Relaxed structures: In0.3125Al0.3125Ga0.375As/In0.625Al0.375As0.5625P0.4375 on In0.625Al0.375As(001)

Each layer is strained to the substrate's lattice, and an alloy is one quasirandom cell.

Bulk In0.625Al0.375As0.5625P0.4375, strained in its (001) plane (6 Al, 9 As, 10 In and 7 P atoms), relaxed in r2SCAN+rVV10:
32
Lattice="8.3835 0 0 0 8.3835 0 0 0 11.4545" pbc="T T T"
In 4.282 0.035 0.816
In 8.348 4.192 0.816
In 8.301 8.376 0.756
In 4.229 4.152 0.88
As 2.077 0.105 2.221
P 2.072 4.085 2.285
P 6.316 8.379 2.349
P 6.316 4.194 2.398
Al 2.036 2.112 3.622
Al 6.343 2.066 3.594
In 2.054 6.273 3.644
Al 6.339 6.316 3.606
As 4.201 2.01 4.888
P 8.368 2.007 4.903
As 4.318 6.372 5.004
P 8.259 6.375 5.011
Al 8.342 0.03 6.293
In 8.3 4.157 6.337
Al 4.224 0.03 6.369
In 4.272 4.159 6.412
As 2.073 8.375 7.628
As 6.305 0.106 7.749
As 2.073 4.206 7.803
P 6.311 4.095 7.918
Al 6.298 2.118 9.217
In 2.091 2.055 9.261
In 2.046 6.333 9.302
In 6.329 6.28 9.258
As 4.317 2.104 10.675
As 8.262 2.101 10.675
As 4.202 6.277 10.793
P 8.365 6.278 10.79

A superlattice of the two layers (18 Al, 36 As, 9 Ga, 21 In and 12 P atoms), relaxed in r2SCAN:
96
Lattice="8.3835 0 0 0 8.3835 0 0 0 34.1452" pbc="T T T"
Al 8.377 0.038 0.594
Ga 4.187 0.052 0.649
Al 4.2 4.155 0.687
Al 8.37 4.164 0.66
As 2.079 0.015 1.986
As 6.298 0.122 1.956
As 6.28 4.073 2.017
As 2.1 4.184 2.029
Ga 2.099 2.076 3.413
Ga 2.104 6.312 3.372
In 6.269 6.314 3.411
Al 6.275 2.072 3.452
As 4.177 1.997 4.832
As 0.004 2.09 4.763
As 0.114 6.29 4.793
As 4.068 6.382 4.865
In 0.046 4.19 6.342
In 4.149 4.189 6.327
In 0.036 8.381 6.344
Ga 4.139 8.378 6.329
As 6.182 8.283 7.749
As 6.284 4.292 7.845
As 2.187 0.01 7.869
As 2.104 4.18 7.963
Al 6.266 6.311 9.243
Ga 2.117 2.072 9.273
In 6.269 2.07 9.252
Ga 2.116 6.309 9.267
As 8.381 6.314 10.622
As 0.107 2.071 10.695
As 4.087 2.088 10.73
As 4.193 6.292 10.659
Al 0.039 4.201 11.988
Al 4.155 4.199 12.028
Al 0.032 8.374 12.039
Ga 4.156 8.372 12.053
As 6.291 0.078 13.34
As 6.296 4.104 13.276
As 2.091 4.217 13.424
As 2.093 8.355 13.463
Al 6.286 2.116 14.737
Ga 2.099 2.106 14.794
In 6.282 6.259 14.797
Ga 2.1 6.273 14.855
As 4.222 2.123 16.127
As 8.357 2.119 16.108
As 0.081 6.254 16.261
As 4.11 6.254 16.283
In 4.243 0.043 17.739
In 8.344 0.04 17.707
In 4.2 4.136 17.842
In 8.381 4.137 17.805
As 2.086 0.115 19.22
P 6.31 0.004 19.262
P 2.08 4.071 19.302
P 6.309 4.181 19.345
Al 2.044 2.107 20.638
Al 6.337 2.059 20.56
In 2.055 6.275 20.636
Al 6.34 6.32 20.554
As 4.214 2.006 21.893
P 8.357 2.003 21.893
As 4.33 6.371 21.985
P 8.247 6.373 21.991
Al 8.337 0.025 23.286
In 8.298 4.157 23.343
Al 4.232 0.022 23.369
In 4.278 4.161 23.415
As 2.074 8.373 24.628
As 6.307 0.104 24.757
As 2.076 4.208 24.82
P 6.311 4.097 24.939
Al 6.298 2.111 26.236
In 2.093 2.047 26.283
In 2.048 6.343 26.326
In 6.327 6.289 26.282
As 4.323 2.086 27.71
As 8.259 2.085 27.705
As 4.206 6.296 27.831
P 8.362 6.295 27.82
In 8.342 4.195 29.281
In 8.294 8.375 29.282
In 4.294 0.035 29.353
In 4.237 4.153 29.35
P 2.071 4.089 30.733
As 2.074 0.107 30.755
P 6.319 4.202 30.879
P 6.325 8.38 30.923
Al 6.355 2.112 32.132
Al 2.029 2.152 32.113
In 2.053 6.244 32.14
Al 6.346 6.28 32.16
As 4.179 2.122 33.4
P 0.012 2.123 33.454
As 4.29 6.278 33.545
P 8.288 6.273 33.573
